Relaxed structures: Fm-3m CaSe(100) on P-4m2 AlInAs2(100) [zincblende (110)]

4 cells of CaSe(100) on 3 of AlInAs2(100), with [001] along [001]; the film is strained by +4.9% and −0.4% in the plane and −0.6% along its normal. The learned potential PET-MAD placed the film on the substrate, for up to three pairs of terminations. DFT then relaxed up to 6 Å on each side of the interface, with the rest of the substrate held and the rest of the film rigid, and the same atoms of each slab alone.

The interface (18 Al, 36 As, 28 Ca, 18 In and 28 Se atoms), relaxed in r2SCAN+rVV10:
128
Lattice="0 5.8982 0 -12.4194 0 0 0 0 57.6" pbc="T T F"
As -10.351 4.077 6.978
As -6.212 4.077 6.978
As -2.072 4.077 6.978
In -8.281 5.458 7.633
In -4.142 5.458 7.633
In -0.002 5.458 7.633
As -8.278 1.599 9.224
As -4.139 1.599 9.224
As 0.001 1.599 9.224
Al -10.348 2.947 9.16
Al -6.208 2.947 9.16
Al -2.068 2.947 9.16
As -10.346 4.267 11.282
As -6.206 4.267 11.282
As -2.066 4.267 11.282
In -12.415 5.884 11.32
In -8.275 5.884 11.32
In -4.136 5.884 11.32
As -8.28 1.601 13.365
As -4.14 1.601 13.365
As 0 1.601 13.365
Al -10.35 2.949 13.365
Al -6.21 2.949 13.365
Al -2.07 2.949 13.365
In -8.28 0 15.435
In -4.14 0 15.435
In 0 0 15.435
As -10.35 4.297 15.435
As -6.21 4.297 15.435
As -2.07 4.297 15.435
As -8.28 1.601 17.505
As -4.14 1.601 17.505
As 0 1.601 17.505
Al -10.35 2.949 17.505
Al -6.21 2.949 17.505
Al -2.07 2.949 17.505
In -8.28 0 19.575
In -4.14 0 19.575
In 0 0 19.575
As -10.35 4.297 19.575
As -6.21 4.297 19.575
As -2.07 4.297 19.575
As -8.28 1.601 21.645
As -4.14 1.601 21.645
As 0 1.601 21.645
Al -10.35 2.949 21.645
Al -6.21 2.949 21.645
Al -2.07 2.949 21.645
In -8.28 0 23.715
In -4.14 0 23.715
In 0 0 23.715
As -10.35 4.297 23.715
As -6.21 4.297 23.715
As -2.07 4.297 23.715
Al -10.345 2.909 25.722
Al -2.091 2.929 25.749
As -8.265 1.589 25.797
As -4.161 1.581 25.819
As -0.006 1.582 25.786
Al -6.207 2.985 25.837
As -10.328 4.265 27.762
As -2.095 4.347 27.768
In -8.279 0.021 27.916
In -12.397 5.855 27.865
In -4.175 0.069 27.993
As -6.22 4.326 27.973
Al -10.362 2.447 29.357
Al -2.039 2.58 29.411
Al -6.275 2.816 29.976
As -8.312 1.429 30.138
As -0.01 1.374 30.086
As -4.124 1.602 30.135
Se -6.537 3.182 32.514
Ca -6.699 0.162 32.863
Ca -0.465 0.058 33.004
Ca -9.9 2.913 33.025
Ca -3.465 2.897 33.033
Se -0.483 3.037 33.03
Se -9.821 5.839 33.037
Se -3.511 5.815 33.095
Se -6.674 0.06 35.813
Ca -9.783 0.003 35.905
Se -0.444 0.043 35.944
Se -3.614 2.942 35.935
Se -9.702 2.951 35.9
Ca -6.642 3.009 35.927
Ca -0.471 2.989 35.929
Ca -3.543 5.895 35.922
Se -9.767 0.024 38.845
Ca -6.662 0.024 38.845
Se -3.558 0.024 38.845
Ca -0.453 0.024 38.845
Ca -9.767 2.973 38.845
Se -6.662 2.973 38.845
Ca -3.558 2.973 38.845
Se -0.453 2.973 38.845
Ca -9.767 0.024 41.788
Se -6.662 0.024 41.788
Ca -3.558 0.024 41.788
Se -0.453 0.024 41.788
Se -9.767 2.973 41.788
Ca -6.662 2.973 41.788
Se -3.558 2.973 41.788
Ca -0.453 2.973 41.788
Se -9.767 0.024 44.731
Ca -6.662 0.024 44.731
Se -3.558 0.024 44.731
Ca -0.453 0.024 44.731
Ca -9.767 2.973 44.731
Se -6.662 2.973 44.731
Ca -3.558 2.973 44.731
Se -0.453 2.973 44.731
Se -6.664 0.026 47.649
Se -0.454 0.026 47.649
Se -9.769 2.975 47.649
Se -3.559 2.975 47.649
Ca -9.759 0.026 47.691
Ca -3.55 0.026 47.691
Ca -6.655 2.975 47.691
Ca -0.445 2.975 47.691
Ca -6.658 0.026 50.521
Ca -0.448 0.026 50.521
Ca -9.763 2.975 50.521
Ca -3.553 2.975 50.521
Se -9.765 0.027 50.634
Se -3.555 0.027 50.634
Se -6.66 2.976 50.634
Se -0.451 2.976 50.634

The strained slab of Fm-3m CaSe(100) alone (28 Ca and 28 Se atoms), relaxed in r2SCAN+rVV10:
56
Lattice="0 5.8982 0 -12.4194 0 0 0 0 30.72" pbc="T T F"
Se -9.772 0.021 6.514
Se -3.56 0.019 6.514
Se -6.666 2.97 6.516
Se -0.456 2.971 6.514
Ca -6.663 0.02 6.628
Ca -0.453 0.02 6.628
Ca -9.769 2.969 6.628
Ca -3.556 2.968 6.627
Ca -9.767 0.019 9.457
Se -6.667 0.02 9.499
Ca -3.559 0.019 9.457
Se -0.458 0.019 9.498
Se -9.772 2.969 9.498
Ca -6.662 2.968 9.456
Se -3.562 2.969 9.498
Ca -0.453 2.968 9.458
Se -9.772 0.018 12.418
Ca -6.667 0.018 12.418
Se -3.562 0.018 12.418
Ca -0.457 0.018 12.418
Ca -9.772 2.967 12.418
Se -6.667 2.967 12.418
Ca -3.562 2.967 12.418
Se -0.457 2.967 12.418
Ca -9.772 0.018 15.36
Se -6.667 0.018 15.36
Ca -3.562 0.018 15.36
Se -0.457 0.018 15.36
Se -9.772 2.967 15.36
Ca -6.667 2.967 15.36
Se -3.562 2.967 15.36
Ca -0.457 2.967 15.36
Se -9.772 0.018 18.303
Ca -6.667 0.018 18.303
Se -3.562 0.018 18.303
Ca -0.457 0.018 18.303
Ca -9.772 2.967 18.303
Se -6.667 2.967 18.303
Ca -3.562 2.967 18.303
Se -0.457 2.967 18.303
Se -6.668 0.02 21.221
Se -0.458 0.02 21.221
Se -9.773 2.969 21.221
Se -3.563 2.969 21.221
Ca -9.764 0.02 21.264
Ca -3.554 0.02 21.264
Ca -6.659 2.969 21.264
Ca -0.449 2.969 21.264
Ca -6.662 0.02 24.094
Ca -0.453 0.02 24.094
Ca -9.767 2.97 24.094
Ca -3.558 2.97 24.094
Se -9.77 0.021 24.206
Se -3.56 0.021 24.206
Se -6.665 2.971 24.206
Se -0.455 2.971 24.206

The interface (18 Al, 36 As, 28 Ca, 18 In and 28 Se atoms), relaxed in r2SCAN+rVV10:
128
Lattice="0 5.8982 0 -12.4194 0 0 0 0 57.6" pbc="T T F"
As -8.284 1.471 6.906
As -4.144 1.471 6.906
As -0.004 1.471 6.906
Al -10.353 2.555 7.649
Al -6.213 2.555 7.649
Al -2.074 2.555 7.649
In -12.418 0.035 9.137
In -8.278 0.035 9.137
In -4.138 0.035 9.137
As -10.349 4.321 9.316
As -6.209 4.321 9.316
As -2.07 4.321 9.316
As -8.28 1.577 11.303
As -4.14 1.577 11.303
As 0 1.577 11.303
Al -10.35 2.933 11.358
Al -6.21 2.933 11.358
Al -2.07 2.933 11.358
In -8.28 0 13.401
In -4.14 0 13.401
In 0 0 13.401
As -10.35 4.297 13.401
As -6.21 4.297 13.401
As -2.07 4.297 13.401
As -8.28 1.601 15.471
As -4.14 1.601 15.471
As 0 1.601 15.471
Al -10.35 2.949 15.471
Al -6.21 2.949 15.471
Al -2.07 2.949 15.471
In -8.28 0 17.541
In -4.14 0 17.541
In 0 0 17.541
As -10.35 4.297 17.541
As -6.21 4.297 17.541
As -2.07 4.297 17.541
As -8.28 1.601 19.611
As -4.14 1.601 19.611
As 0 1.601 19.611
Al -10.35 2.949 19.611
Al -6.21 2.949 19.611
Al -2.07 2.949 19.611
In -8.28 0 21.681
In -4.14 0 21.681
In 0 0 21.681
As -10.35 4.297 21.681
As -6.21 4.297 21.681
As -2.07 4.297 21.681
As -8.28 1.601 23.751
As -4.14 1.601 23.751
As 0 1.601 23.751
Al -10.35 2.949 23.751
Al -6.21 2.949 23.751
Al -2.07 2.949 23.751
As -10.345 4.292 25.8
As -6.192 4.291 25.816
As -2.102 4.293 25.809
In -8.256 5.89 25.81
In -0.02 5.863 25.777
In -4.152 0.05 25.886
Al -10.361 2.886 27.836
As -8.256 1.619 27.889
As -0.036 1.579 27.855
Al -2.095 2.993 27.918
As -4.155 1.651 28.001
Al -6.201 3.048 27.962
In -12.412 5.455 29.451
In -8.354 5.525 29.535
In -4.114 5.728 29.907
As -10.369 3.997 29.995
As -2.093 4.118 30.087
As -6.213 4.216 30.111
Se -3.848 0.071 32.784
Ca -10.014 2.922 33.047
Ca -3.784 2.976 32.978
Se -9.983 5.897 33.016
Se -6.95 2.794 33.146
Se -0.656 2.821 33.097
Ca -6.955 5.768 33.121
Ca -0.637 5.79 33.133
Se -3.799 2.922 35.911
Se -10.025 2.909 35.991
Ca -6.928 2.866 35.992
Ca -0.687 2.874 35.978
Se -6.878 5.812 35.999
Se -0.741 5.822 35.983
Ca -9.999 5.857 35.969
Ca -3.824 5.871 35.97
Ca -10.017 2.892 38.909
Se -6.912 2.892 38.909
Ca -3.808 2.892 38.909
Se -0.703 2.892 38.909
Se -10.017 5.841 38.909
Ca -6.912 5.841 38.909
Se -3.808 5.841 38.909
Ca -0.703 5.841 38.909
Se -10.017 2.892 41.851
Ca -6.912 2.892 41.851
Se -3.808 2.892 41.851
Ca -0.703 2.892 41.851
Ca -10.017 5.841 41.851
Se -6.912 5.841 41.851
Ca -3.808 5.841 41.851
Se -0.703 5.841 41.851
Ca -10.017 2.892 44.794
Se -6.912 2.892 44.794
Ca -3.808 2.892 44.794
Se -0.703 2.892 44.794
Se -10.017 5.841 44.794
Ca -6.912 5.841 44.794
Se -3.808 5.841 44.794
Ca -0.703 5.841 44.794
Se -10.019 2.893 47.712
Se -3.809 2.893 47.712
Se -6.914 5.843 47.712
Se -0.704 5.843 47.712
Ca -6.905 2.893 47.755
Ca -0.695 2.893 47.755
Ca -10.01 5.842 47.755
Ca -3.8 5.842 47.755
Ca -10.013 2.894 50.585
Ca -3.803 2.894 50.585
Ca -6.908 5.843 50.585
Ca -0.698 5.843 50.585
Se -6.91 2.895 50.697
Se -0.701 2.895 50.697
Se -10.015 5.844 50.697
Se -3.806 5.844 50.697
